Relaxed surfaces of CoGa4Al (I4/mcm)

Miller indices refer to the conventional cell with roughly a = 6.3 Å, c = 9.6 Å. A slab's termination, or an adsorbate's site, needn't be the most stable one. Unless it was free, the lattice is the bulk crystal's, which may come from another functional.

A (110) slab (6 Al, 6 Co and 24 Ga atoms), relaxed in r2SCAN with the first 12 atoms held:
36
Lattice="6.4417 0 0 -0.3145 6.434 0 0 0 25.9669" pbc="T T F"
Ga 4.888 0.318 11.452
Ga 4.617 2.899 11.452
Ga 2.67 4.753 11.452
Ga 0.079 4.898 11.452
Ga 2.505 0.681 12.833
Ga 0.558 2.536 12.833
Al 0 0 13.674
Co 4.753 1.609 13.674
Al 3.064 3.217 13.674
Co 1.375 4.826 13.674
Ga 5.569 3.898 14.515
Ga 3.622 5.753 14.515
Ga 6.06 1.543 6.987
Ga 3.445 1.674 6.987
Ga 1.504 3.523 6.987
Ga 1.245 6.128 6.987
Ga 5.571 3.897 8.328
Ga 3.62 5.754 8.328
Al 0.006 0.006 9.211
Al 3.057 3.211 9.211
Co 4.753 1.609 9.319
Co 1.375 4.826 9.319
Ga 2.51 0.677 10.025
Ga 0.554 2.54 10.025
Ga 6.061 1.542 15.894
Ga 3.445 1.675 15.894
Ga 1.505 3.522 15.894
Ga 1.244 6.129 15.894
Ga 5.516 3.949 17.395
Ga 3.675 5.702 17.395
Co 4.753 1.609 17.953
Co 1.375 4.826 17.953
Al 0.003 0.004 18.251
Al 3.06 3.213 18.251
Ga 2.547 0.642 18.834
Ga 0.517 2.575 18.834

A (100) slab (8 Al, 8 Co and 32 Ga atoms), relaxed in r2SCAN:
48
Lattice="6.2825 0 0 0 9.3297 0 0 0 25.3959" pbc="T T F"
Ga 1.926 1.968 6.794
Ga 4.356 2.697 6.794
Ga 4.356 6.633 6.794
Ga 1.926 7.362 6.794
Al 0.055 0 7.824
Al 6.227 4.665 7.824
Co 0 2.332 8.066
Co 0 6.997 8.066
Ga 4.089 1.313 9.012
Ga 2.194 3.352 9.012
Ga 2.194 5.978 9.012
Ga 4.089 8.017 9.012
Ga 0.979 1.323 10.13
Ga 5.304 3.341 10.13
Ga 5.304 5.988 10.13
Ga 0.979 8.006 10.13
Al 3.111 0 11.156
Co 3.141 2.332 11.18
Al 3.172 4.665 11.156
Co 3.141 6.997 11.18
Ga 5.3 1.356 12.07
Ga 0.983 3.309 12.07
Ga 0.983 6.021 12.07
Ga 5.3 7.974 12.07
Ga 2.159 1.356 13.326
Ga 4.124 3.309 13.326
Ga 4.124 6.021 13.326
Ga 2.159 7.974 13.326
Al 6.252 0 14.24
Co 0 2.332 14.215
Al 0.03 4.665 14.24
Co 0 6.997 14.215
Ga 4.12 1.323 15.266
Ga 2.163 3.341 15.266
Ga 2.163 5.988 15.266
Ga 4.12 8.006 15.266
Ga 0.947 1.313 16.384
Ga 5.335 3.352 16.384
Ga 5.335 5.978 16.384
Ga 0.947 8.017 16.384
Co 3.141 2.332 17.33
Co 3.141 6.997 17.33
Al 3.196 0 17.572
Al 3.086 4.665 17.572
Ga 5.068 1.968 18.602
Ga 1.215 2.697 18.602
Ga 1.215 6.633 18.602
Ga 5.068 7.362 18.602

A (112) slab (16 Al, 16 Co and 64 Ga atoms), relaxed in r2SCAN with the first 32 atoms held:
96
Lattice="6.4417 0 0 0 17.7697 0 0 0 26.8881" pbc="T T F"
Co 5.067 0 11.836
Ga 3.772 2.221 11.763
Co 5.067 4.442 11.836
Co 5.067 8.885 11.836
Ga 3.772 11.106 11.763
Co 5.067 13.327 11.836
Ga 6.362 2.221 11.908
Ga 6.362 11.106 11.908
Ga 2.82 5.283 12.763
Ga 2.82 8.044 12.763
Ga 2.82 14.168 12.763
Ga 2.82 16.929 12.763
Ga 5.203 6.664 13.126
Ga 5.203 15.548 13.126
Al 0.314 0 13.444
Al 0.314 4.442 13.444
Al 0.314 8.885 13.444
Al 0.314 13.327 13.444
Ga 1.868 2.221 13.762
Ga 1.868 11.106 13.762
Ga 4.251 0.841 14.125
Ga 4.251 3.602 14.125
Ga 4.251 9.726 14.125
Ga 4.251 12.486 14.125
Ga 0.708 6.664 14.98
Ga 0.708 15.548 14.98
Co 2.004 0 15.053
Co 2.004 4.442 15.053
Ga 3.299 6.664 15.125
Co 2.004 8.885 15.053
Co 2.004 13.327 15.053
Ga 3.299 15.548 15.125
Ga 1.612 2.221 7.573
Ga 3.545 4.65 7.553
Ga 3.614 8.676 7.594
Ga 1.649 11.106 7.582
Ga 3.614 13.537 7.594
Ga 3.545 17.562 7.553
Ga 6.026 8.004 7.684
Ga 6.026 14.208 7.684
Al 5.953 5.396 7.826
Al 5.953 16.816 7.826
Ga 1.773 6.669 8.377
Ga 1.773 15.543 8.377
Co 1.569 0.12 8.635
Co 1.569 4.322 8.635
Co 1.616 9.016 8.637
Co 1.616 13.196 8.637
Ga 5.827 0.975 9.59
Ga 5.827 3.467 9.59
Ga 5.831 9.846 9.558
Ga 5.831 12.366 9.558
Ga 1.816 2.221 10.092
Ga 1.808 11.106 10.108
Al 3.32 4.452 10.245
Al 3.32 17.761 10.245
Al 3.324 8.881 10.268
Al 3.324 13.332 10.268
Ga 5.066 6.669 10.396
Ga 5.066 15.543 10.396
Ga 0.84 5.312 10.867
Ga 0.848 8.021 10.871
Ga 0.848 14.191 10.871
Ga 0.84 16.901 10.867
Ga 6.258 0.827 15.956
Ga 6.258 3.616 15.956
Ga 6.224 9.775 15.991
Ga 6.224 12.438 15.991
Ga 2.175 2.221 16.385
Ga 2.096 11.106 16.433
Al 3.741 0.055 16.634
Al 3.741 4.387 16.634
Al 3.71 8.935 16.635
Al 3.71 13.278 16.635
Ga 5.253 6.693 16.872
Ga 5.253 15.519 16.872
Ga 1.191 7.979 17.233
Ga 1.191 14.234 17.233
Ga 1.271 5.2 17.504
Ga 1.271 17.012 17.504
Ga 4.35 2.221 18.174
Co 5.483 4.45 18.165
Co 5.401 8.918 18.226
Ga 4.231 11.106 18.204
Co 5.401 13.294 18.226
Co 5.483 17.762 18.165
Ga 0.403 2.221 18.276
Ga 0.319 11.106 18.575
Ga 3.519 5.58 19.022
Ga 3.519 16.633 19.022
Ga 3.35 8.203 19.286
Ga 3.35 14.009 19.286
Ga 5.97 6.57 19.398
Ga 5.97 15.642 19.398
Al 0.905 8.796 19.693
Al 0.905 13.416 19.693

A (211) slab (16 Al, 16 Co and 64 Ga atoms), relaxed in r2SCAN:
96
Lattice="10.9743 0 0 3.2274 12.4727 0 0 0 24.7812" pbc="T T F"
Al 5.252 8.731 7.28
Ga 4.632 5.132 7.639
Ga 6.327 11.116 7.686
Ga 4.02 2.723 7.774
Ga 11.774 8.043 7.806
Ga 10.274 1.888 7.858
Co 4.527 0.463 7.967
Co 6.322 6.701 7.999
Ga 8.771 6.693 8.003
Ga 6.566 1.507 8.179
Al 7.219 4.492 8.301
Ga 1.977 5.797 8.322
Ga 2.975 9.395 8.319
Al 9.01 10.988 8.33
Ga 1.409 3.278 8.371
Ga 3.549 11.977 8.372
Ga 7.487 8.772 8.519
Ga 11.505 10.501 8.688
Ga 9.903 4.422 8.776
Ga 2.498 0.911 9.125
Co 9.815 8.735 9.094
Co 8.34 2.593 9.155
Ga 4.238 7.168 9.215
Al 8.958 0.401 9.618
Al 10.76 6.702 9.833
Ga 4.799 0.12 10.295
Ga 6.479 6.311 10.34
Co 13.356 10.928 10.337
Co 11.843 4.711 10.423
Ga 3.418 4.814 10.424
Ga 5.007 11.052 10.489
Ga 10.139 2.783 10.783
Ga 11.676 9.046 10.813
Ga 6.989 1.502 11.033
Ga 9.141 10.232 11.007
Al 1.78 2.672 11.076
Ga 7.605 4.008 11.059
Ga 8.605 7.67 11.077
Al 3.358 8.919 11.051
Ga 4.515 2.549 11.318
Ga 0.233 0.46 11.437
Ga 6.081 8.827 11.371
Ga 1.922 6.689 11.521
Co 2.797 0.688 11.719
Co 4.424 6.938 11.739
Ga 11.329 11.615 11.829
Ga 9.802 5.327 11.899
Al 5.384 4.919 12.378
Al 7.019 11.184 12.403
Ga 13.575 10.776 12.883
Ga 12.048 4.487 12.952
Co 7.98 9.165 13.043
Co 6.379 2.942 13.062
Ga 8.943 3.17 13.344
Ga 10.482 9.414 13.26
Ga 6.322 7.275 13.41
Ga 4.661 1.081 13.464
Al 7.396 0.958 13.705
Ga 2.187 2.128 13.748
Al 9.046 7.184 13.73
Ga 3.799 8.432 13.704
Ga 4.798 12.094 13.722
Ga 3.263 5.871 13.774
Ga 10.012 0.847 13.998
Ga 11.702 7.056 13.968
Ga 7.396 5.051 14.292
Co 10.022 5.174 14.444
Ga 5.924 9.791 14.441
Ga 8.985 11.288 14.357
Co 11.535 11.392 14.358
Ga 4.377 3.51 14.486
Al 12.617 9.401 14.948
Al 11.192 3.229 15.163
Co 0.836 1.036 15.626
Ga 8.166 8.934 15.566
Ga 6.678 2.719 15.656
Co 2.589 7.367 15.687
Ga 13.475 11.681 16.005
Ga 11.872 5.602 16.093
Ga 4.917 7.33 16.263
Ga 7.767 0.352 16.41
Ga 8.854 4.125 16.409
Al 3.394 5.115 16.451
Ga 9.429 6.708 16.462
Ga 10.427 10.306 16.459
Al 5.185 11.61 16.48
Ga 2.61 2.123 16.602
Co 4.649 3.167 16.814
Ga 3.633 9.409 16.778
Co 6.082 9.401 16.782
Ga 9.876 1.742 16.923
Ga 5.156 0.907 17.007
Ga 11.604 8.06 16.976
Ga 6.076 4.986 17.095
Ga 7.771 10.97 17.142
Al 7.151 7.372 17.501
